Relaxed surfaces of Ti4ZnGa3 (Fmmm)

Miller indices refer to the conventional cell with roughly a = 5.7 Å, b = 7.8 Å, c = 11.3 Å. A slab's termination, or an adsorbate's site, needn't be the most stable one. Unless it was free, the lattice is the bulk crystal's, which may come from another functional.

A (102) slab (15 Ga, 20 Ti and 5 Zn atoms), relaxed in RPBE:
40
Lattice="7.9271 0 0 3.9636 8.0695 0 0 0 22.8055" pbc="T T F"
Ga 3.964 2.004 7.326
Ga 7.927 2.036 7.311
Ga 3.964 6.04 7.344
Ti 1.956 0.025 7.416
Ti 5.971 0.025 7.416
Ti 2.001 4.001 7.424
Ti 5.926 4.001 7.424
Zn 7.927 6.042 7.355
Ga 3.964 0.001 9.321
Ga 7.927 0.015 9.366
Ti 1.989 2.012 9.424
Ti 5.938 2.012 9.424
Zn 3.964 4.027 9.369
Ga 7.927 4.007 9.357
Ti 5.959 6.046 9.399
Ti 9.895 6.046 9.399
Ga 3.964 2.01 11.403
Zn 7.927 2.01 11.403
Ti 1.981 4.034 11.406
Ti 5.946 4.034 11.406
Ga 3.964 6.031 11.387
Ga 7.927 6.059 11.419
Ti 5.944 8.056 11.399
Ti 9.91 8.056 11.399
Ga 7.927 0.014 13.449
Ti 1.989 2.008 13.381
Ti 5.938 2.008 13.381
Ga 7.927 4.006 13.439
Ti 5.932 6.044 13.407
Ti 9.922 6.044 13.407
Zn 7.927 8.063 13.437
Ga 3.964 4.019 13.484
Ti 2.001 0.019 15.381
Ti 5.926 0.019 15.381
Ti 5.971 3.996 15.389
Ti 9.883 3.996 15.389
Ga 3.964 2.017 15.479
Ga 7.927 1.985 15.494
Zn 3.964 6.048 15.45
Ga 7.927 6.05 15.462

A (102) slab with F added as an adsorbate (1 F, 15 Ga, 20 Ti and 5 Zn atoms), relaxed in RPBE with the first 24 atoms held:
41
Lattice="7.9271 0 0 3.9636 8.0695 0 0 0 22.8055" pbc="T T F"
Ga 3.964 2.004 6.076
Ga 7.927 2.036 6.061
Ga 3.964 6.04 6.094
Zn 7.927 6.042 6.105
Ti 1.956 0.025 6.166
Ti 5.971 0.025 6.166
Ti 2.001 4.001 6.174
Ti 5.926 4.001 6.174
Ga 3.964 0.001 8.071
Ga 7.927 0.015 8.116
Zn 3.964 4.027 8.119
Ga 7.927 4.007 8.107
Ti 5.959 6.046 8.149
Ti 9.895 6.046 8.149
Ti 1.989 2.012 8.174
Ti 5.938 2.012 8.174
Ga 3.964 6.031 10.137
Ti 5.944 8.056 10.149
Ti 9.91 8.056 10.149
Ga 3.964 2.01 10.153
Zn 7.927 2.01 10.153
Ti 1.981 4.034 10.156
Ti 5.946 4.034 10.156
Ga 7.927 6.059 10.169
Ti 1.988 2.002 12.134
Ti 5.94 2.019 12.123
Ti 5.935 6.031 12.145
Ga 7.926 0.02 12.176
Ga 7.95 4.006 12.213
Ti 9.92 6.046 12.176
Zn 7.927 8.063 12.17
Ga 3.936 4.014 12.269
Ti 5.917 0.047 14.136
Ti 5.979 3.986 14.115
Zn 3.977 6.082 14.14
Ti 5.963 8.067 14.116
Ga 3.973 1.982 14.186
Ga 7.917 1.972 14.218
Ga 7.908 6.073 14.181
Ti 9.856 4.002 14.473
F 2.078 4.108 16.267

A (102) slab with F added as an adsorbate (1 F, 15 Ga, 20 Ti and 5 Zn atoms), relaxed in RPBE with the first 24 atoms held:
41
Lattice="7.9271 0 0 3.9636 8.0695 0 0 0 22.8055" pbc="T T F"
Ga 3.964 2.004 6.076
Ga 7.927 2.036 6.061
Ga 3.964 6.04 6.094
Zn 7.927 6.042 6.105
Ti 1.956 0.025 6.166
Ti 5.971 0.025 6.166
Ti 2.001 4.001 6.174
Ti 5.926 4.001 6.174
Ga 3.964 0.001 8.071
Ga 7.927 0.015 8.116
Zn 3.964 4.027 8.119
Ga 7.927 4.007 8.107
Ti 5.959 6.046 8.149
Ti 9.895 6.046 8.149
Ti 1.989 2.012 8.174
Ti 5.938 2.012 8.174
Ga 3.964 6.031 10.137
Ti 5.944 8.056 10.149
Ti 9.91 8.056 10.149
Ga 3.964 2.01 10.153
Zn 7.927 2.01 10.153
Ti 1.981 4.034 10.156
Ti 5.946 4.034 10.156
Ga 7.927 6.059 10.169
Ga 7.927 0.059 12.132
Zn 7.927 8.008 12.129
Ti 1.987 2.041 12.167
Ti 5.94 2.041 12.167
Ga 3.964 4.02 12.171
Ti 5.944 5.996 12.181
Ti 9.91 5.996 12.181
Ga 7.927 4.001 12.287
Ga 3.964 1.752 14.081
Zn 3.964 6.217 14.069
Ti 5.945 8.066 14.118
Ti 9.909 8.066 14.118
Ga 7.927 2.037 14.286
Ti 2.098 4.002 14.257
Ti 5.829 4.002 14.257
Ga 7.927 5.989 14.261
F 3.964 4.071 15.393

A (012) slab (12 Ga, 16 Ti and 4 Zn atoms), relaxed in RPBE:
32
Lattice="5.7093 0 0 -2.8546 9.7652 0 0 0 21.6852" pbc="T T F"
Ga 0 1.715 7.218
Ga 2.855 6.588 7.178
Ga 2.855 1.7 7.259
Zn 0 6.587 7.319
Ti 1.454 4.107 7.447
Ti 4.255 4.107 7.447
Ti -1.446 9.025 7.443
Ti 1.446 9.025 7.443
Ti 1.424 0.899 9.698
Ti 4.285 0.899 9.698
Ga 0 3.33 9.68
Zn 2.855 3.336 9.694
Ti -1.43 5.781 9.691
Ti 1.43 5.781 9.691
Ga 0 8.217 9.669
Ga 2.855 8.224 9.7
Zn 0 0.107 11.991
Ga 2.855 0.112 12.006
Ti 1.43 2.544 11.987
Ti 4.279 2.544 11.987
Ga 0 4.991 12.016
Ga 2.855 4.984 11.985
Ti -1.43 7.427 11.995
Ti 1.43 7.427 11.995
Ti 1.446 4.183 14.242
Ti 4.263 4.183 14.242
Ti -1.454 9.102 14.238
Ti 1.454 9.102 14.238
Ga 0 1.743 14.427
Zn 0 6.621 14.366
Ga 2.855 1.727 14.468
Ga 2.855 6.62 14.507

A (012) slab with F added as an adsorbate (1 F, 24 Ga, 32 Ti and 8 Zn atoms), relaxed in RPBE with the first 32 atoms held:
65
Lattice="2.8546 9.7652 0 -11.4186 0 0 0 0 21.6852" pbc="T T F"
Ga -8.564 6.588 5.928
Ga -2.855 6.588 5.928
Ga -8.564 1.7 6.009
Ga -5.709 1.715 5.968
Ga -2.855 1.7 6.009
Ga 0 1.715 5.968
Zn -5.709 6.587 6.069
Zn 0 6.587 6.069
Ti -9.964 4.107 6.197
Ti -7.164 4.107 6.197
Ti -4.255 4.107 6.197
Ti -1.454 4.107 6.197
Ti -7.155 9.025 6.193
Ti -4.263 9.025 6.193
Ti -1.446 9.025 6.193
Ti 1.446 9.025 6.193
Ti -9.994 0.899 8.448
Ti -7.134 0.899 8.448
Ti -4.285 0.899 8.448
Ti -1.424 0.899 8.448
Zn -8.564 3.336 8.444
Ga -5.709 3.33 8.43
Zn -2.855 3.336 8.444
Ga 0 3.33 8.43
Ti -7.139 5.781 8.441
Ti -4.28 5.781 8.441
Ti -1.43 5.781 8.441
Ti 1.43 5.781 8.441
Ga -8.564 8.224 8.45
Ga -5.709 8.217 8.419
Ga -2.855 8.224 8.45
Ga 0 8.217 8.419
Ti -9.983 2.517 10.723
Ti -7.14 2.536 10.734
Ti -1.429 2.542 10.692
Ti -4.287 2.562 10.702
Ga -8.568 4.977 10.736
Ga -2.849 4.99 10.725
Ga 0.012 4.963 10.722
Ti -7.149 7.428 10.742
Ti -4.273 7.427 10.743
Ga -8.559 0.1 10.766
Zn -5.685 0.102 10.778
Ga -2.859 0.117 10.794
Zn -0.025 0.095 10.775
Ga -5.721 4.997 10.76
Ti -1.417 7.432 10.771
Ti 1.423 7.432 10.767
Ti -1.439 4.158 12.949
Ti -9.963 4.111 12.973
Ti -7.148 4.144 12.995
Ti -4.28 4.189 12.969
Zn 0.02 6.455 13.019
Ti -7.166 9.069 12.999
Ti -4.25 9.065 13
Ga -0.024 1.702 13.144
Ga -2.866 1.825 13.066
Zn -5.721 6.61 13.106
Ti -1.383 9.077 13.117
Ti 1.385 9.076 13.112
Ga -8.554 1.678 13.204
Ga -5.685 1.715 13.154
Ga -8.574 6.57 13.216
Ga -2.841 6.584 13.216
F 0.002 8.733 14.558

A (012) slab with F added as an adsorbate (1 F, 24 Ga, 32 Ti and 8 Zn atoms), relaxed in RPBE with the first 32 atoms held:
65
Lattice="2.8546 9.7652 0 -11.4186 0 0 0 0 21.6852" pbc="T T F"
Ga -8.564 6.588 5.928
Ga -2.855 6.588 5.928
Ga -8.564 1.7 6.009
Ga -5.709 1.715 5.968
Ga -2.855 1.7 6.009
Ga 0 1.715 5.968
Zn -5.709 6.587 6.069
Zn 0 6.587 6.069
Ti -9.964 4.107 6.197
Ti -7.164 4.107 6.197
Ti -4.255 4.107 6.197
Ti -1.454 4.107 6.197
Ti -7.155 9.025 6.193
Ti -4.263 9.025 6.193
Ti -1.446 9.025 6.193
Ti 1.446 9.025 6.193
Ti -9.994 0.899 8.448
Ti -7.134 0.899 8.448
Ti -4.285 0.899 8.448
Ti -1.424 0.899 8.448
Zn -8.564 3.336 8.444
Ga -5.709 3.33 8.43
Zn -2.855 3.336 8.444
Ga 0 3.33 8.43
Ti -7.139 5.781 8.441
Ti -4.28 5.781 8.441
Ti -1.43 5.781 8.441
Ti 1.43 5.781 8.441
Ga -8.564 8.224 8.45
Ga -5.709 8.217 8.419
Ga -2.855 8.224 8.45
Ga 0 8.217 8.419
Zn -0.006 0.102 10.744
Ti -9.986 2.535 10.73
Ti -7.142 2.548 10.728
Ti -1.428 2.534 10.714
Ti -4.284 2.557 10.704
Ga -8.571 4.987 10.734
Ga -2.848 4.984 10.724
Ga 0.004 4.983 10.743
Ti -7.145 7.43 10.736
Ti -4.269 7.43 10.742
Ti 1.416 7.435 10.741
Ga -8.554 0.109 10.76
Zn -5.678 0.108 10.792
Ga -2.886 0.117 10.792
Ga -5.718 5 10.763
Ti -1.423 7.424 10.791
Ti -9.965 4.157 12.985
Ti -7.174 4.184 12.992
Ti -4.285 4.164 12.968
Ti -1.426 4.156 12.958
Ti -7.165 9.087 12.98
Ti -4.245 9.088 12.99
Ti 1.425 9.098 12.984
Ga -5.721 1.769 13.122
Ga -2.854 1.775 13.138
Zn 0.013 6.539 13.079
Zn -5.714 6.616 13.112
Ga -8.557 1.704 13.212
Ga -0.004 1.713 13.165
Ga -2.858 6.523 13.151
Ga -8.583 6.624 13.277
Ti -1.429 9.112 13.342
F -1.262 8.786 15.119

A (110) slab (12 Ga, 16 Ti and 4 Zn atoms), relaxed in RPBE:
32
Lattice="4.8846 0 0 0 11.4053 0 0 0 21.6492" pbc="T T F"
Ga 0.036 2.844 7.165
Ga 0.036 8.561 7.165
Zn 0.037 0 7.303
Ga 0.052 5.703 7.251
Ti 2.45 1.463 7.423
Ti 2.469 4.274 7.426
Ti 2.469 7.131 7.426
Ti 2.45 9.943 7.423
Ga 1.684 0 9.658
Ti 4.123 1.434 9.658
Ga 1.669 2.886 9.668
Ti 4.116 4.281 9.696
Zn 1.673 5.703 9.678
Ti 4.116 7.124 9.696
Ga 1.669 8.519 9.668
Ti 4.123 9.972 9.658
Zn 3.332 0 11.971
Ti 0.889 1.422 11.954
Ga 3.336 2.816 11.982
Ti 0.882 4.269 11.991
Ga 3.32 5.703 11.992
Ti 0.882 7.136 11.991
Ga 3.336 8.589 11.982
Ti 0.889 9.984 11.954
Ti 2.536 1.428 14.223
Ti 2.555 4.24 14.226
Ti 2.555 7.165 14.226
Ti 2.536 9.977 14.223
Zn 0.083 5.703 14.347
Ga 0.069 0 14.398
Ga 0.085 2.858 14.484
Ga 0.085 8.547 14.484

A (110) slab with F added as an adsorbate (1 F, 24 Ga, 32 Ti and 8 Zn atoms), relaxed in RPBE with the first 32 atoms held:
65
Lattice="9.7691 0 0 0 11.4053 0 0 0 21.6492" pbc="T T F"
Ga 0.036 2.844 5.915
Ga 4.92 2.844 5.915
Ga 0.036 8.561 5.915
Ga 4.92 8.561 5.915
Ga 0.052 5.703 6.001
Ga 4.936 5.703 6.001
Zn 0.037 0 6.053
Zn 4.922 0 6.053
Ti 2.45 1.463 6.173
Ti 7.335 1.463 6.173
Ti 2.469 4.274 6.176
Ti 7.354 4.274 6.176
Ti 2.469 7.131 6.176
Ti 7.354 7.131 6.176
Ti 2.45 9.943 6.173
Ti 7.335 9.943 6.173
Ga 1.684 0 8.408
Ga 6.569 0 8.408
Ti 4.123 1.434 8.408
Ti 9.008 1.434 8.408
Ga 1.669 2.886 8.418
Ga 6.553 2.886 8.418
Ti 4.116 4.281 8.446
Ti 9.001 4.281 8.446
Zn 1.673 5.703 8.428
Zn 6.558 5.703 8.428
Ti 4.116 7.124 8.446
Ti 9.001 7.124 8.446
Ga 1.669 8.519 8.418
Ga 6.553 8.519 8.418
Ti 4.123 9.972 8.408
Ti 9.008 9.972 8.408
Zn 3.335 0 10.73
Zn 8.224 0 10.72
Ti 0.896 1.425 10.706
Ti 5.775 1.419 10.703
Ga 8.224 2.808 10.727
Ti 5.751 4.256 10.71
Ga 8.181 5.703 10.702
Ti 5.751 7.15 10.71
Ga 8.224 8.597 10.727
Ti 0.896 9.981 10.706
Ti 5.775 9.986 10.703
Ga 3.332 2.818 10.754
Ti 0.884 4.274 10.759
Ga 3.313 5.703 10.77
Ti 0.884 7.132 10.759
Ga 3.332 8.588 10.754
Ti 7.431 4.222 12.941
Ti 7.431 7.184 12.94
Ti 2.522 1.417 12.989
Ti 7.409 1.409 12.975
Zn 5.109 5.703 12.97
Zn 9.711 5.703 13.005
Ti 2.522 9.99 12.989
Ti 7.409 9.996 12.975
Ga 4.938 0 13.149
Ti 2.54 4.267 13.052
Ti 2.54 7.14 13.051
Ga 0.073 0 13.159
Ga 0.068 2.857 13.217
Ga 4.954 2.861 13.203
Ga 0.068 8.549 13.217
Ga 4.954 8.545 13.203
F 2.439 5.703 14.468

A (110) slab with F added as an adsorbate (1 F, 24 Ga, 32 Ti and 8 Zn atoms), relaxed in RPBE with the first 32 atoms held:
65
Lattice="9.7691 0 0 0 11.4053 0 0 0 21.6492" pbc="T T F"
Ga 0.036 2.844 5.915
Ga 4.92 2.844 5.915
Ga 0.036 8.561 5.915
Ga 4.92 8.561 5.915
Ga 0.052 5.703 6.001
Ga 4.936 5.703 6.001
Zn 0.037 0 6.053
Zn 4.922 0 6.053
Ti 2.45 1.463 6.173
Ti 7.335 1.463 6.173
Ti 2.469 4.274 6.176
Ti 7.354 4.274 6.176
Ti 2.469 7.131 6.176
Ti 7.354 7.131 6.176
Ti 2.45 9.943 6.173
Ti 7.335 9.943 6.173
Ga 1.684 0 8.408
Ga 6.569 0 8.408
Ti 4.123 1.434 8.408
Ti 9.008 1.434 8.408
Ga 1.669 2.886 8.418
Ga 6.553 2.886 8.418
Ti 4.116 4.281 8.446
Ti 9.001 4.281 8.446
Zn 1.673 5.703 8.428
Zn 6.558 5.703 8.428
Ti 4.116 7.124 8.446
Ti 9.001 7.124 8.446
Ga 1.669 8.519 8.418
Ga 6.553 8.519 8.418
Ti 4.123 9.972 8.408
Ti 9.008 9.972 8.408
Ti 0.89 1.417 10.75
Ti 5.78 1.421 10.662
Ga 8.224 2.816 10.725
Ti 0.888 4.258 10.733
Ti 5.763 4.27 10.729
Ga 3.317 5.698 10.748
Ga 8.206 5.707 10.738
Ti 0.881 7.136 10.729
Ti 5.759 7.135 10.74
Ga 3.333 8.596 10.737
Ga 8.223 8.584 10.731
Ti 0.888 9.992 10.698
Ti 5.775 9.978 10.687
Zn 8.218 11.401 10.709
Zn 3.334 0.024 10.772
Ga 3.336 2.784 10.786
Ti 7.393 1.422 12.936
Ti 2.533 4.218 12.975
Ti 7.411 4.272 12.959
Ti 2.535 7.165 12.967
Ti 7.427 7.164 12.979
Ti 2.521 9.993 12.974
Ti 7.402 9.954 12.964
Ga 9.755 2.867 13.14
Zn 0.076 5.703 13.096
Zn 4.939 5.695 13.088
Ga 4.987 11.399 13.078
Ga 9.747 11.392 13.069
Ga 4.992 2.864 13.151
Ga 0.084 8.543 13.246
Ga 4.941 8.553 13.222
Ti 2.53 1.41 13.381
F 2.315 1.367 15.177
